Relaxed structures: Fm-3m VN(100) on P63/mmc V2AlC(0001)

5 cells of VN(100) on 6 of V2AlC(0001), with [011] along [11-20]; the film is strained by +3.2% and −0.7% in the plane and −0.5% along its normal. The learned potential PET-MAD placed the film on the substrate, for up to three pairs of terminations. DFT then relaxed up to 6 Å on each side of the interface, with the rest of the substrate held and the rest of the film rigid, and the same atoms of each slab alone.

The interface (12 Al, 12 C, 30 N and 54 V atoms), relaxed in r2SCAN+rVV10:
108
Lattice="2.8797 0 0 0 14.9635 0 0 0 38.4" pbc="T T F"
Al 0.002 1.667 7.58
Al 1.441 4.161 7.58
Al 0.002 6.655 7.58
Al 1.441 9.149 7.58
Al 0.002 11.643 7.58
Al 1.441 14.136 7.58
V 1.441 0.833 9.784
V 0.001 3.327 9.784
V 1.441 5.821 9.784
V 0.001 8.315 9.784
V 1.441 10.809 9.784
V 0.001 13.303 9.784
C 0 0.004 10.908
C 1.44 2.497 10.908
C 0 4.991 10.908
C 1.44 7.485 10.908
C 0 9.979 10.908
C 1.44 12.473 10.908
V 0 1.665 12.04
V 1.44 4.159 12.04
V 0 6.653 12.04
V 1.44 9.147 12.04
V 0 11.641 12.04
V 1.44 14.135 12.04
Al 1.44 0.831 14.188
Al 0 3.325 14.188
Al 1.44 5.819 14.188
Al 0 8.313 14.188
Al 1.44 10.807 14.188
Al 0 13.301 14.188
V 0 1.664 16.242
V 1.44 4.156 16.329
V 1.44 14.126 16.27
V 0 6.636 16.433
V 0 11.662 16.388
V 1.44 9.148 16.458
C 0 0.035 17.324
C 1.44 2.472 17.323
C 0 4.92 17.486
C 1.44 12.523 17.485
C 1.44 7.418 17.576
C 0 10.017 17.551
V 1.44 0.832 18.495
V 0 3.126 18.554
V 0 13.506 18.564
V 1.44 5.66 18.668
V 0 8.304 18.714
V 1.44 10.925 18.657
N 1.44 14.196 20.085
N 1.44 2.374 20.155
N 1.44 8.299 20.356
V 0 0.881 20.609
N 1.44 11.199 20.632
V 0 4.069 20.741
N 1.44 5.416 20.659
V 0 6.834 20.822
V 0.001 9.82 20.816
V 0.001 12.591 20.757
V 1.441 2.151 22.369
V 1.441 14.185 22.464
N 0.001 0.714 22.582
V 1.44 8.188 22.579
N 0.001 3.664 22.662
N 0 9.687 22.744
V 1.44 11.161 22.726
N 0.001 12.726 22.711
V 1.44 5.156 22.762
N 0 6.729 22.774
N 1.441 2.265 24.594
N 1.441 14.31 24.578
V 0 3.786 24.668
N 1.44 5.262 24.723
N 1.441 8.313 24.65
V 0.001 9.857 24.745
N 1.441 11.309 24.71
V 0.001 0.878 24.752
V 0.001 6.953 24.798
V 0.001 12.952 24.773
N 2.878 0.613 26.701
V 1.439 2.109 26.701
N 2.878 3.605 26.701
V 1.439 5.102 26.701
N 2.878 6.598 26.701
V 1.439 8.095 26.701
N 2.878 9.591 26.701
V 1.439 11.087 26.701
N 2.878 12.584 26.701
V 1.439 14.08 26.701
N 1.446 2.111 28.725
N 1.446 5.103 28.725
N 1.446 8.096 28.725
N 1.446 11.089 28.725
N 1.446 14.082 28.725
V 0.004 0.613 28.818
V 0.004 3.606 28.818
V 0.004 6.599 28.818
V 0.004 9.591 28.818
V 0.004 12.584 28.818
V 1.442 2.11 30.617
V 1.442 5.103 30.617
V 1.442 8.096 30.617
V 1.442 11.088 30.617
V 1.442 14.081 30.617
N 0.007 0.616 30.849
N 0.007 3.609 30.849
N 0.007 6.601 30.849
N 0.007 9.594 30.849
N 0.007 12.587 30.849

The strained slab of Fm-3m VN(100) alone (30 N and 30 V atoms), relaxed in r2SCAN+rVV10:
60
Lattice="2.8797 0 0 0 14.9635 0 0 0 24" pbc="T T F"
N 1.44 2.191 6.833
N 1.434 5.151 6.759
N 1.464 11.137 6.756
N 1.442 8.114 6.998
N 1.454 14.1 6.992
V 2.871 3.749 7.066
V 2.875 6.577 7.107
V 0.023 9.762 7.119
V 0.027 12.576 7.103
V 2.877 0.766 7.152
V 1.453 2.023 8.893
V 1.446 5.039 8.875
V 1.44 10.996 8.861
N 0.007 3.571 8.971
N 0.003 6.567 8.981
N 0.002 9.563 9.04
N 0.007 12.53 8.973
N 0.01 0.566 9.064
V 1.442 8.042 9.07
V 1.449 14 9.07
N 1.449 2.212 10.994
N 1.445 5.165 10.969
V 0.006 6.687 11.03
N 1.45 11.169 10.966
V 0.012 12.67 11.028
V 0.011 0.819 11.095
V 0.005 3.763 11.109
N 1.446 8.164 11.073
V 0.011 9.819 11.133
N 1.45 14.14 11.072
N 0.004 0.518 13.041
V 1.444 2.015 13.041
N 0.004 3.511 13.041
V 1.444 5.008 13.041
N 0.004 6.504 13.041
V 1.444 8 13.041
N 0.004 9.496 13.041
V 1.444 10.993 13.041
N 0.004 12.489 13.041
V 1.444 13.986 13.041
N 1.452 2.016 15.066
N 1.452 5.009 15.066
N 1.452 8.002 15.066
N 1.452 10.995 15.066
N 1.452 13.987 15.066
V 0.01 0.519 15.158
V 0.01 3.512 15.158
V 0.01 6.505 15.158
V 0.01 9.497 15.158
V 0.01 12.49 15.158
V 1.448 2.016 16.957
V 1.448 5.008 16.957
V 1.448 8.001 16.957
V 1.448 10.994 16.957
V 1.448 13.987 16.957
N 0.012 0.522 17.189
N 0.012 3.514 17.189
N 0.012 6.507 17.189
N 0.012 9.5 17.189
N 0.012 12.492 17.189
